MoCr3B4 (Pm)

This crystal was built from MoMn3B4 (Pm; itself a constructed crystal) by replacing Mn by Cr.

Method
PBEsol: plane-wave DFT (VASP), gave the structure
PET-OMat-S: machine-learned potential, relaxed for itself
r2SCAN: meta-GGA DFT (Quantum ESPRESSO), at the PBEsol geometry
MGGAC: meta-GGA DFT (VASP), at the PBEsol geometry

Computing times, on virtual CPUs of a shared Intel Xeon server
Method | k-points | One run
PBEsol (VASP) | 9×12×7 | not given
r2SCAN (Quantum ESPRESSO) | 9×12×7 | 4.6 min on 16 CPUs
MGGAC (VASP) | 9×12×7 | not given
RPA@PBEsol (VASP) | n/a | not given
PET-OMat-S | n/a | under 1 s on 1 CPU
PBEsol+DMFT (w2dynamics) | 12×8×6 | not given
One run is the wall time to compute the 8-atom cell from scratch, at fixed geometry with those k-points, plus any analysis of its bands, orbitals and charges, which differs between methods. The RPA's time for a cell covers about twenty starts of its program, on the primitive cell and several k-meshes, which count as one run. DMFT's k-points and times are for primitive cells, which can have fewer atoms, and one run covers its bands and all the iterations of its loop.

The properties listed below are for a state with no moment on Cr. MGGAC is a meta-GGA whose exchange comes from a model hole and depends on the kinetic energy density alone. The density of states is a broadened average over interpolated bands, and can be 20% or more from the value at the Fermi level itself.

Properties
Property | Method and value
Formation energy (eV/atom) | PBEsol gives −0.514, PET-OMat-S gives −0.492
Volume per atom (Å³) | PBEsol gives 8.73, PET-OMat-S gives 8.93
Bulk modulus (GPa) | PET-OMat-S gives 278
Density of states at E_F (states/eV per atom) | PBEsol gives 0.76, r2SCAN gives 0.67, MGGAC gives 0.66

It has no band gap in PBEsol, and the states at the Fermi level are mainly Cr d. Dynamical mean-field theory (PBEsol+DMFT in w2dynamics; U = 4.5 eV and J = 0.7 eV on Cr d; U = 3.2 eV and J = 0.53 eV on Mo d) describes the paramagnet at 600 K. Such results depend on U and J. The paramagnet is a Fermi liquid. It has a mass enhancement of 1.3 and no large unscreened d moment.

Stability
At 0 K, PET-OMat-S finds no imaginary vibration in a supercell of 32 atoms. The RPA's numerical error is about 5 meV per atom in a crystal with a clear gap and 15 in one without (40 in a magnetic metal), or at times three times that, so it doesn't resolve smaller differences. Its formation energies count from magnetic elements whose own energies can be 0.1 to 0.2 eV per atom off. In RPA@PBEsol (VASP), at the PBEsol geometry and so with some strain energy, this crystal's formation energy from the elements is −0.455 eV/atom.

Structure
Monoclinic, Pm (No. 6), with a = 4.252 Å, b = 2.940 Å, c = 5.589 Å, β = 91.8°
B 1a (0.508, 0, 0.148), 1a (0.240, 0, 0.637), 1b (0.724, 1/2, 0.223), 1b (0.021, 1/2, 0.699)
Cr 1a (0.740, 0, 0.503), 1b (0.511, 1/2, 0.848), 1b (0.247, 1/2, 0.363)
Mo 1a (0.003, 0, 0.000)